Relaxed structures from a DFT study of these cases:
- an O vacancy near the interface of amorphous Al2O3 on amorphous InGaZnO4
- an O vacancy with added 2 H near the interface of amorphous Al2O3 on amorphous InGaZnO4

They can include metastable forms and reference structures, such as a clean host or a free molecule. Learned potentials proposed many of the starting structures, and made any amorphous part.

A periodic cell (Al52Ga20H2In20O157Zn20, charge +2), relaxed in r2SCAN:
271
Lattice="11 0 0 0 11 0 0 0 25.6374" pbc="T T T"
O 7.569 9.483 0.226
O 0.273 9.913 0.233
Ga 8.3 3.757 0.318
In 2.575 3.948 0.506
Zn 6.957 0.258 0.707
Zn 3.556 0.541 0.691
O 5.689 7.186 0.652
In 9.406 9.092 1.049
Ga 5.69 5.302 1.077
O 8.965 5.336 1.097
In 3.571 7.514 1.094
O 1.388 7.719 1.145
O 5.851 3.236 1.181
In 10.947 6.138 1.157
O 3.836 5.384 1.342
O 9.092 2.669 1.615
Zn 10.996 2.899 1.642
O 3.323 9.836 1.639
O 0.406 0.97 1.744
O 3.098 2.197 1.669
Zn 1.446 9.646 1.841
O 0.938 4.485 2.175
O 5.814 0.299 2.378
O 9.632 7.553 2.532
O 8.766 10.62 2.452
Ga 5.764 2.134 2.581
O 6.387 5.571 2.868
Zn 8.439 5.827 2.945
Ga 10.339 0.323 3.078
O 4.285 7.713 3.104
Ga 2.833 2.033 3.462
Zn 8.836 2.899 3.503
O 0.373 9.745 3.494
In 4.236 9.899 3.531
O 1.025 6.715 3.735
O 7.133 2.129 3.834
O 4.582 2.713 3.915
Zn 4.966 4.723 3.958
Ga 1.324 4.877 3.981
Ga 10.715 7.994 3.967
In 7.341 10.943 4.118
O 2.911 0.408 4.287
O 1.598 3.02 4.345
O 9.363 4.566 4.259
Zn 2.847 7.128 4.259
In 6.02 7.343 4.289
O 10.077 1.481 4.49
O 5.99 9.413 4.511
O 3.193 5.202 4.598
O 7.917 6.911 4.986
Zn 1.542 10.199 5.044
O 2.905 8.844 5.123
Ga 5.744 2.476 5.498
O 6.167 4.292 5.54
O 8.718 10.079 5.472
Zn 0.128 2.949 5.648
O 10.635 8.158 5.773
O 0.854 4.914 5.939
In 8.277 5.01 5.949
O 6.633 0.962 5.972
O 5.048 6.842 6.135
In 2.804 4.102 6.429
In 9.718 0.56 6.467
O 4.184 2.42 6.627
In 8.637 8.247 6.551
Zn 0.278 6.562 6.715
O 0.762 10.773 6.733
In 3.847 8.307 6.908
Zn 2.803 0.957 6.973
O 9.745 2.64 7.057
O 1.534 2.52 7.15
Zn 5.668 5.402 7.345
O 4.154 10.416 7.253
O 9.392 6.33 7.375
O 1.707 7.716 7.615
In 6.364 10.839 7.647
O 7.443 4.436 7.796
O 7.039 8.834 7.775
Ga 0.771 9.326 7.89
O 4.013 4.553 8.148
O 8.431 0.451 8.178
In 8.07 2.571 8.536
Ga 4.381 2.701 8.606
O 6.062 1.91 8.703
In 0.228 3.018 8.723
O 10.094 9.109 8.684
Zn 8.55 5.544 8.995
O 4.169 8.346 9.025
O 3.312 1.158 9.075
Ga 3.864 10.253 9.146
O 5.936 6.128 9.266
O 1.943 9.796 9.332
Zn 2.235 7.697 9.571
In 6.286 8.175 9.605
O 10.927 1.192 9.677
O 9.453 3.836 9.674
O 5.682 10.383 9.772
O 1.645 3.861 9.991
In 9.362 10.937 10.017
Zn 1.662 0.565 10.08
Ga 4.575 5.264 10.141
O 8.291 7.076 10.213
Ga 9.93 7.952 10.169
O 0.455 6.995 10.382
O 4.433 3.415 10.458
Zn 6.091 1.22 10.553
O 8.059 1.517 10.656
O 3.143 6.399 10.694
Ga 2.796 3.05 11.282
In 1.129 5.347 11.407
O 9.767 9.388 11.379
O 2.19 1.394 11.717
In 9.269 2.913 11.686
Zn 7.347 6.217 11.8
O 5.365 5.832 11.944
Ga 4.227 7.493 11.872
O 5.902 8.424 11.911
O 3.328 9.258 11.861
O 5.162 1.15 12.206
O 10.991 3.842 12.356
Zn 4.926 10.271 12.416
O 8.167 4.587 12.451
O 2.597 4.334 12.622
H 7.663 1.05 12.803
O 10.118 1.142 12.755
Ga 0.952 1.125 13.026
O 8.312 7.681 13.191
Ga 9.796 8.864 13.164
Ga 2.221 8.924 13.338
Zn 4.14 5.14 13.372
O 7.633 1.728 13.495
O 3.369 7.201 13.462
O 0.502 8.039 13.499
Ga 5.788 2.155 13.588
H 5.431 3.686 13.603
Ga 6.714 8.389 13.733
O 1.49 10.598 13.869
Al 8.8 4.945 14.022
O 6.23 10.128 14.021
O 10.484 5.597 14.076
Al 0.175 3.881 14.164
O 1.066 2.37 14.324
O 9.568 9.915 14.638
In 9.358 1.062 14.794
O 9.452 3.436 14.832
Al 0.397 6.865 14.865
O 7.665 5.74 15.078
O 3.082 9.113 15.067
O 5.764 7.588 15.209
O 5.386 1.498 15.307
O 4.243 5.634 15.332
Al 3.672 7.432 15.296
O 1.978 6.58 15.526
Al 1.986 10.391 15.616
Al 6.207 10.936 15.593
O 3.16 3.344 15.805
Al 5.97 5.751 15.788
O 0.768 4.186 15.948
Al 1.499 2.434 16.077
Al 2.529 4.963 16.07
O 10.245 7.318 16.092
O 7.845 0.298 16.184
Al 9.848 9.084 16.247
O 2.38 0.937 16.276
Al 4.672 2.732 16.414
O 8.163 8.405 16.395
O 0.525 9.728 16.396
O 10.626 1.783 16.519
Al 8.614 6.618 16.463
O 5.885 4.084 16.601
Al 9.793 3.403 16.706
O 5.505 9.782 16.747
Al 6.508 8.293 16.914
O 8.95 4.992 17.174
O 8.114 2.681 17.304
O 6.785 6.433 17.312
O 3.967 7.62 17.26
Al 7.323 4.187 17.621
O 2.788 10.131 17.715
Al 7.914 1.027 17.799
O 2.546 5.181 17.826
O 4.387 1.943 17.935
Al 4.233 9.269 17.869
O 1.616 2.546 18.028
Al 2.713 1.018 18.145
Al 1.063 9.578 18.088
Al 2.774 6.833 18.353
O 10.379 3.45 18.487
O 1.406 7.909 18.499
O 10.211 9.091 18.493
Al 10.936 1.721 18.624
O 6.5 0.452 18.662
O 9.362 0.735 18.749
Al 1.209 4.248 18.664
O 6.689 8.471 18.708
O 0.931 0.185 18.839
O 0.157 5.692 18.86
Al 7.194 6.758 19.137
O 8.96 6.806 19.065
Al 9.493 4.994 19.158
Al 10.739 7.4 19.178
O 7.448 4.73 19.294
Al 5.164 1.48 19.496
O 4.554 9.309 19.659
Al 9.502 10.24 19.671
Al 6.384 9.925 19.834
O 3.396 0.869 19.876
O 3.48 6.702 19.956
O 0.473 1.899 20.432
O 1.906 4.207 20.352
O 5.965 6.369 20.351
O 6.026 2.779 20.461
O 8.015 10.092 20.515
Al 0.985 0.185 20.73
Al 6.158 4.599 20.807
Al 4.853 7.737 20.779
O 2.076 9.744 20.837
O 5.6 0.326 20.901
O 9.735 4.747 20.902
O 0.093 7.474 20.925
Al 3.769 10.452 20.963
Al 2.954 5.452 21.083
O 10.466 10.343 21.089
Al 1.293 2.978 21.494
O 6.209 8.752 21.479
O 4.388 4.551 21.642
Al 6.621 1.645 21.847
Al 0.03 5.8 21.778
Al 1.651 8.167 21.763
O 3.603 8.227 22.016
O 1.795 6.274 22.13
Al 7.596 9.599 22.167
O 8.287 2.337 22.262
O 7.199 4.846 22.303
Al 8.894 4.196 22.391
O 1.012 0.463 22.537
O 2.685 2.46 22.524
O 0.375 3.958 22.611
O 3.874 10.931 22.765
Al 4.149 3.358 22.936
Al 10.613 10.237 22.887
O 6.998 0.093 23.021
O 9.071 9.075 23.011
O 5.616 2.386 23.138
O 9.778 5.95 23.064
Al 2.477 0.849 23.324
O 0.765 8.839 23.267
O 5.029 6.436 23.576
Al 4.146 7.905 23.647
Al 6.583 5.755 23.711
Al 9.278 7.457 23.778
Al 5.356 10.831 23.761
Al 8.722 1.734 23.891
O 10.013 0.537 24.192
O 9.318 3.553 24.221
O 7.578 7.164 24.201
Al 0.108 3.934 24.328
O 5.361 9.121 24.253
O 4.065 3.475 24.7
O 2.831 8.048 24.78
O 2.154 0.525 24.982
Al 5.723 2.647 25.035
Al 1.047 8.388 25.015
O 6.692 4.606 25.099
O 5.205 0.811 25.25
O 7.511 1.955 25.193
O 1.004 5.155 25.2
O 10.273 7.656 25.235
Al 6.557 8.223 25.21
O 0.602 2.581 25.346
Al 0.447 0.748 25.51

A periodic cell (Al52Ga20H2In20O157Zn20, charge +2), relaxed in r2SCAN:
271
Lattice="11 0 0 0 11 0 0 0 25.6374" pbc="T T T"
O 7.564 9.481 0.221
O 0.273 9.919 0.237
Ga 8.294 3.759 0.303
In 2.573 3.952 0.49
O 5.68 7.185 0.629
Zn 6.963 0.259 0.697
Zn 3.551 0.543 0.682
In 9.405 9.096 1.033
Ga 5.688 5.304 1.054
O 8.958 5.34 1.079
In 3.568 7.515 1.081
O 1.389 7.725 1.141
O 5.856 3.244 1.164
In 10.941 6.15 1.163
O 3.836 5.382 1.337
O 9.091 2.674 1.598
Zn 10.994 2.909 1.637
O 3.321 9.839 1.627
O 0.414 0.982 1.737
O 3.096 2.206 1.652
Zn 1.445 9.649 1.841
O 0.925 4.494 2.184
O 5.808 0.301 2.366
O 8.758 10.635 2.421
O 9.628 7.564 2.527
Ga 5.756 2.138 2.557
O 6.38 5.585 2.844
Zn 8.428 5.842 2.922
Ga 10.332 0.328 3.049
O 4.267 7.723 3.094
Ga 2.825 2.04 3.442
Zn 8.824 2.918 3.481
O 0.365 9.757 3.493
In 4.233 9.908 3.516
O 1.012 6.736 3.737
O 7.128 2.136 3.809
O 4.573 2.72 3.886
Zn 4.946 4.73 3.917
Ga 1.32 4.898 3.976
Ga 10.7 8.012 3.971
In 7.328 10.946 4.087
O 9.351 4.581 4.242
O 2.901 0.41 4.253
Zn 2.832 7.152 4.261
In 6.001 7.347 4.267
O 1.621 3.039 4.354
O 10.085 1.5 4.451
O 5.982 9.417 4.502
O 3.187 5.227 4.582
O 7.907 6.934 4.946
Zn 1.547 10.216 5.035
O 2.906 8.858 5.137
O 8.726 10.072 5.41
Ga 5.742 2.482 5.458
O 6.152 4.301 5.492
Zn 0.123 2.972 5.624
O 10.627 8.169 5.782
O 6.617 0.959 5.938
O 0.842 4.924 5.933
In 8.241 5.037 5.912
O 5.066 6.873 6.136
In 9.732 0.561 6.389
In 2.802 4.096 6.396
In 8.606 8.261 6.518
O 4.189 2.402 6.594
Zn 0.245 6.56 6.716
O 0.757 10.769 6.732
In 3.845 8.314 6.921
Zn 2.803 0.967 6.996
O 9.755 2.632 7.017
O 1.53 2.518 7.136
Zn 5.636 5.418 7.336
O 4.143 10.427 7.279
O 9.342 6.358 7.355
O 1.703 7.699 7.627
In 6.329 10.85 7.625
O 7.401 4.455 7.75
O 7.055 8.863 7.802
Ga 0.791 9.314 7.881
O 8.421 0.459 8.07
O 4.006 4.556 8.08
In 8.07 2.587 8.424
Ga 4.42 2.73 8.551
O 6.086 1.893 8.67
In 0.246 3.063 8.705
O 10.121 9.114 8.713
Zn 8.451 5.609 8.973
O 4.171 8.354 9.031
O 3.317 1.198 9.088
Ga 3.858 10.262 9.182
O 5.974 6.135 9.279
O 1.941 9.812 9.328
O 9.426 3.892 9.541
Zn 2.246 7.638 9.578
In 6.286 8.19 9.632
O 10.882 1.258 9.738
O 5.678 10.4 9.802
In 9.351 10.897 9.844
Zn 1.622 0.58 10.044
O 1.647 3.915 9.977
Ga 9.978 7.958 10.212
Ga 4.674 5.285 10.257
O 8.321 7.109 10.262
O 4.521 3.423 10.387
O 0.486 6.989 10.433
Zn 6.152 1.26 10.553
O 8.118 1.488 10.598
O 3.208 6.411 10.731
Ga 2.851 3.026 11.145
O 9.746 9.466 11.395
In 9.261 2.972 11.472
In 1.172 5.34 11.561
O 2.227 1.383 11.673
Zn 7.454 6.261 11.929
Ga 4.231 7.502 11.937
O 5.912 8.441 11.946
O 3.388 9.314 11.855
O 5.413 5.857 12.02
O 5.283 1.178 12.233
O 10.982 3.609 12.258
O 8.1 4.498 12.363
Zn 5.016 10.302 12.368
H 9.905 0.248 12.518
O 2.741 4.22 12.521
O 10.162 1.108 12.88
Ga 1.115 1.24 13.086
O 8.287 7.671 13.243
Ga 9.778 8.821 13.154
Ga 2.288 9.059 13.33
Zn 4.162 5.062 13.401
O 0.551 8.233 13.448
O 3.31 7.247 13.497
O 0.554 5.601 13.61
Ga 5.815 2.12 13.677
H 5.34 3.654 13.69
Ga 6.683 8.412 13.765
O 1.547 10.698 13.929
O 7.646 2.306 13.959
Al 0.183 3.955 14.034
Al 8.05 4.056 14.043
O 6.246 10.159 14.06
O 1.084 2.483 14.348
O 9.5 9.953 14.575
Al 0.64 6.93 14.675
O 9.585 3.732 14.826
In 9.234 1.097 14.938
O 7.433 5.456 14.97
O 3.12 9.168 15.082
O 5.749 7.566 15.219
O 4.163 5.634 15.329
Al 3.665 7.465 15.329
O 5.291 1.453 15.364
O 10.179 7.204 15.604
O 2 6.717 15.726
Al 1.984 10.383 15.695
Al 6.148 10.918 15.652
O 3.098 3.376 15.864
Al 5.845 5.701 15.852
Al 1.454 2.481 16.114
O 0.712 4.237 16.086
Al 2.466 5.01 16.127
Al 8.591 6.474 16.063
Al 9.836 8.964 16.051
O 7.79 0.251 16.252
O 2.291 0.961 16.321
O 8.18 8.255 16.309
O 0.474 9.63 16.377
O 10.578 1.845 16.464
Al 4.592 2.714 16.465
Al 9.91 3.564 16.682
O 5.799 4.05 16.685
O 5.506 9.732 16.778
Al 6.529 8.237 16.927
O 8.936 5.079 17.122
O 8.119 2.72 17.208
O 6.733 6.382 17.305
O 3.984 7.609 17.292
Al 7.327 4.222 17.591
O 2.729 10.1 17.672
Al 7.886 1.093 17.818
O 2.553 5.18 17.887
Al 4.199 9.264 17.867
O 4.302 1.906 17.974
O 1.553 2.552 18.072
Al 0.983 9.543 18.102
Al 2.637 1.005 18.18
Al 2.759 6.844 18.371
O 10.325 3.476 18.504
O 1.384 7.902 18.554
O 10.198 9.06 18.572
O 6.471 0.484 18.664
Al 10.895 1.756 18.677
Al 1.184 4.274 18.68
O 6.758 8.471 18.698
O 0.893 0.183 18.828
O 9.338 0.765 18.755
O 0.124 5.703 18.876
Al 7.22 6.753 19.13
Al 9.468 5.003 19.236
O 7.484 4.689 19.288
O 8.954 6.788 19.291
Al 10.708 7.394 19.273
Al 5.112 1.458 19.518
O 4.561 9.295 19.638
Al 9.483 10.259 19.676
Al 6.382 9.923 19.818
O 3.338 0.817 19.91
O 3.47 6.714 19.981
O 5.958 6.342 20.308
O 1.884 4.223 20.372
O 0.457 1.897 20.455
O 6.001 2.76 20.459
O 7.995 10.148 20.523
Al 0.987 0.177 20.731
Al 6.155 4.583 20.783
Al 4.866 7.717 20.767
O 2.043 9.715 20.834
O 5.573 0.303 20.906
O 9.777 4.683 20.956
O 0.108 7.436 21.001
Al 3.748 10.386 20.99
Al 2.959 5.45 21.094
O 10.45 10.359 21.095
Al 1.3 2.975 21.503
O 6.231 8.726 21.452
O 4.392 4.54 21.633
Al 6.611 1.624 21.836
Al 0.067 5.759 21.839
Al 1.652 8.155 21.78
O 3.631 8.291 22
O 1.843 6.28 22.179
Al 7.596 9.593 22.158
O 8.269 2.326 22.258
O 7.189 4.844 22.287
Al 8.867 4.178 22.402
O 1.014 0.456 22.538
O 2.7 2.441 22.508
O 0.455 3.978 22.65
O 3.867 10.917 22.781
Al 4.152 3.348 22.923
Al 10.611 10.235 22.885
O 6.996 0.084 23.021
O 9.07 9.068 23.004
O 5.612 2.368 23.134
O 9.787 5.924 23.102
Al 2.477 0.845 23.321
O 0.768 8.847 23.277
O 5.025 6.451 23.534
Al 4.147 7.923 23.633
Al 6.574 5.762 23.687
Al 9.281 7.45 23.772
Al 5.354 10.836 23.762
Al 8.712 1.718 23.882
O 10.01 0.533 24.192
O 9.318 3.537 24.207
O 7.576 7.163 24.187
O 5.366 9.126 24.247
Al 0.1 3.948 24.342
O 4.067 3.48 24.687
O 2.833 8.052 24.77
O 2.149 0.535 24.98
Al 5.72 2.645 25.022
Al 1.048 8.395 25.016
O 6.688 4.611 25.075
O 7.507 1.954 25.187
O 0.998 5.165 25.218
O 10.271 7.662 25.233
Al 6.559 8.223 25.197
O 5.204 0.813 25.252
O 0.599 2.59 25.348
Al 0.445 0.755 25.505

A periodic cell (Al52Ga20H2In20O157Zn20, charge +4), relaxed in r2SCAN:
271
Lattice="11 0 0 0 11 0 0 0 25.6374" pbc="T T T"
Ga 8.291 3.75 0.297
O 7.574 9.475 0.258
O 0.269 9.914 0.278
In 2.596 3.967 0.489
Zn 6.917 0.255 0.587
Zn 3.522 0.527 0.615
O 5.668 7.208 0.661
Ga 5.719 5.329 1.066
O 8.965 5.323 1.09
In 10.938 6.137 1.115
In 3.558 7.501 1.121
O 1.382 7.709 1.145
In 9.411 9.069 1.086
O 5.885 3.241 1.165
O 3.866 5.369 1.404
O 3.102 2.192 1.598
O 9.092 2.65 1.59
Zn 10.999 2.906 1.622
O 3.369 9.796 1.557
O 0.454 0.985 1.766
Zn 1.49 9.622 1.853
O 0.928 4.503 2.186
O 5.89 0.275 2.325
Ga 5.822 2.104 2.537
O 9.688 7.52 2.587
O 8.887 10.538 2.575
O 6.42 5.612 2.878
Zn 8.466 5.821 2.934
Ga 10.461 0.291 3.12
O 4.279 7.752 3.194
Ga 2.854 1.986 3.383
In 4.409 9.928 3.381
Zn 8.835 2.879 3.463
O 0.498 9.727 3.574
O 7.155 2.095 3.833
O 4.598 2.682 3.846
Zn 4.96 4.703 3.848
O 1.158 6.78 3.797
Ga 1.423 4.933 3.929
Ga 10.794 7.989 4.009
O 2.993 0.319 4.112
In 7.463 10.914 4.151
O 9.346 4.522 4.276
O 1.718 3.034 4.352
In 6.033 7.346 4.376
O 10.139 1.43 4.538
Zn 2.917 7.221 4.487
O 6.076 9.415 4.5
O 3.261 5.251 4.616
O 7.937 6.941 5.088
Zn 1.75 10.176 5.072
Ga 5.726 2.407 5.418
Zn 0.039 3.001 5.525
O 6.106 4.24 5.498
O 3.049 8.835 5.496
O 8.737 10.059 5.665
O 10.733 8.121 5.843
O 6.593 0.89 5.917
O 0.838 4.874 5.866
In 8.255 5.018 5.94
In 2.768 3.933 6.25
O 5.253 6.937 6.381
In 9.923 0.484 6.541
O 4.131 2.276 6.572
Zn 0.283 6.477 6.697
In 8.734 8.219 6.689
O 0.993 10.674 6.831
O 9.723 2.586 7.035
O 1.423 2.487 7.104
Zn 5.613 5.244 7.241
Zn 2.683 0.913 7.279
In 4.007 8.295 7.254
O 9.407 6.272 7.429
In 6.438 10.807 7.612
O 7.381 4.42 7.744
O 1.962 7.421 7.81
O 4.327 10.383 7.794
O 3.903 4.578 8
Ga 1.073 9.126 7.951
O 7.178 8.87 8.113
O 8.482 0.41 8.197
In 8.062 2.552 8.429
Ga 4.452 2.78 8.424
O 6.057 1.836 8.549
O 10.362 9.019 8.641
In 0.202 3.076 8.665
Zn 8.483 5.513 9.059
O 3.087 1.706 9.214
Zn 2.457 6.092 9.256
O 2.106 9.91 9.324
O 4.502 8.278 9.54
O 9.458 3.846 9.603
Ga 3.944 10.093 9.668
O 10.83 1.314 9.785
O 6.443 5.797 9.771
In 6.617 7.869 9.838
O 1.671 4.172 9.883
Zn 1.537 0.534 10.053
In 9.281 10.974 10.063
Ga 10.364 7.981 10.171
O 8.711 7.129 10.291
O 0.753 6.827 10.444
O 4.731 3.262 10.459
Zn 5.976 1.627 10.565
O 7.921 1.61 10.583
O 5.259 10.881 10.689
Ga 2.848 2.941 10.774
Ga 5.287 4.998 10.904
O 3.688 6.048 10.854
O 9.982 9.48 11.323
Ga 4.079 7.768 11.531
In 9.212 2.893 11.556
O 2.014 1.508 11.667
In 0.961 5.186 11.668
O 3.289 9.478 11.8
O 5.925 7.944 11.924
Zn 8.396 6.48 12.096
O 10.996 3.458 12.33
O 8.322 4.641 12.293
O 2.772 4.02 12.522
Zn 4.729 10.697 12.568
O 9.812 1.079 12.743
O 5.662 4.846 12.737
Ga 0.641 1.189 12.867
O 8.347 7.986 13.246
Ga 2.163 9.099 13.235
Ga 9.836 9.176 13.162
O 4.19 1.452 13.305
Zn 3.899 5.452 13.291
O 3.356 7.334 13.278
O 0.485 8.236 13.371
Al 7.184 4.33 13.57
O 0.25 5.58 13.603
Ga 6.563 8.415 13.647
Ga 2.908 2.647 13.78
O 7.22 2.56 13.802
O 1.379 10.75 13.786
O 6.099 10.194 13.927
Al 10.996 3.904 14.14
H 4.729 1.441 14.18
H 6.47 2.199 14.322
O 1.11 2.379 14.266
Al 0.498 6.962 14.62
O 9.532 10.088 14.686
In 9.061 1.222 14.765
O 7.342 5.595 14.842
O 9.475 3.386 14.857
O 3.05 9.251 14.931
O 5.665 7.647 15.16
O 4.091 5.729 15.279
Al 3.619 7.567 15.253
O 5.368 1.497 15.449
O 3.235 3.382 15.505
O 1.953 6.742 15.518
O 10.134 7.247 15.649
Al 1.901 10.46 15.556
Al 6.111 10.93 15.574
Al 5.781 5.815 15.788
O 0.801 4.205 15.857
Al 2.453 5.053 15.991
Al 8.525 6.511 16
O 7.74 0.323 16.157
O 2.272 1.031 16.215
Al 1.208 2.417 16.167
Al 9.808 9.022 16.154
O 8.126 8.304 16.259
O 0.512 9.638 16.312
Al 4.659 2.751 16.438
O 10.524 1.81 16.55
O 5.745 4.157 16.603
Al 9.603 3.422 16.697
O 5.472 9.755 16.715
Al 6.504 8.289 16.898
O 8.836 5.063 17.003
O 3.888 7.675 17.208
O 7.96 2.736 17.263
O 6.682 6.435 17.253
Al 7.23 4.308 17.564
O 2.739 10.194 17.623
O 2.505 5.19 17.749
Al 7.797 1.073 17.78
Al 4.177 9.309 17.835
O 4.239 2.056 17.963
O 1.525 2.602 17.999
Al 1.009 9.587 18.025
Al 2.627 1.055 18.137
Al 2.722 6.855 18.31
O 10.249 3.497 18.446
O 10.144 9.093 18.403
O 1.358 7.936 18.485
O 6.377 0.483 18.614
Al 10.817 1.76 18.63
Al 1.152 4.3 18.639
O 9.259 0.764 18.714
O 6.706 8.504 18.668
O 0.861 0.212 18.766
O 0.095 5.721 18.793
Al 7.186 6.79 19.108
Al 9.432 5.035 19.197
O 8.934 6.825 19.2
Al 10.689 7.419 19.19
O 7.444 4.765 19.25
Al 5.078 1.52 19.491
O 4.514 9.32 19.611
Al 9.44 10.249 19.61
Al 6.33 9.95 19.805
O 3.313 0.87 19.856
O 3.434 6.71 19.91
O 1.859 4.234 20.314
O 5.927 6.384 20.297
O 0.423 1.919 20.388
O 5.992 2.804 20.43
O 7.962 10.145 20.478
Al 0.949 0.191 20.676
Al 4.816 7.744 20.742
Al 6.123 4.625 20.786
O 2.037 9.746 20.8
O 5.536 0.352 20.873
O 9.745 4.73 20.912
O 0.09 7.47 20.922
Al 3.725 10.452 20.94
O 10.43 10.337 21.02
Al 2.922 5.468 21.056
O 6.172 8.772 21.428
Al 1.262 2.987 21.462
O 4.357 4.571 21.613
Al 1.631 8.175 21.75
Al 6.594 1.662 21.818
Al 0.022 5.802 21.797
O 3.582 8.238 21.993
O 1.787 6.282 22.132
Al 7.565 9.608 22.125
O 8.263 2.349 22.241
O 7.177 4.869 22.276
Al 8.865 4.206 22.384
O 0.967 0.486 22.474
O 2.665 2.468 22.487
O 0.388 3.969 22.609
O 3.829 10.927 22.738
Al 10.583 10.243 22.837
Al 4.122 3.377 22.909
O 6.961 0.1 22.982
O 9.043 9.082 22.967
O 5.594 2.41 23.109
O 9.759 5.96 23.067
Al 2.431 0.855 23.277
O 0.746 8.864 23.256
O 5.013 6.446 23.569
Al 4.123 7.912 23.634
Al 6.57 5.775 23.691
Al 5.32 10.834 23.714
Al 9.259 7.477 23.764
Al 8.718 1.736 23.861
O 9.998 0.525 24.173
O 9.309 3.553 24.203
O 7.562 7.181 24.199
O 5.349 9.132 24.237
Al 0.103 3.917 24.319
O 4.061 3.503 24.677
O 2.816 8.037 24.778
O 2.112 0.51 24.931
Al 5.712 2.667 24.999
Al 1.041 8.409 25.007
O 6.69 4.626 25.083
O 5.183 0.824 25.204
O 7.498 1.958 25.158
O 1.009 5.132 25.198
O 10.26 7.671 25.229
Al 6.541 8.239 25.207
O 0.569 2.565 25.344
Al 0.426 0.736 25.508
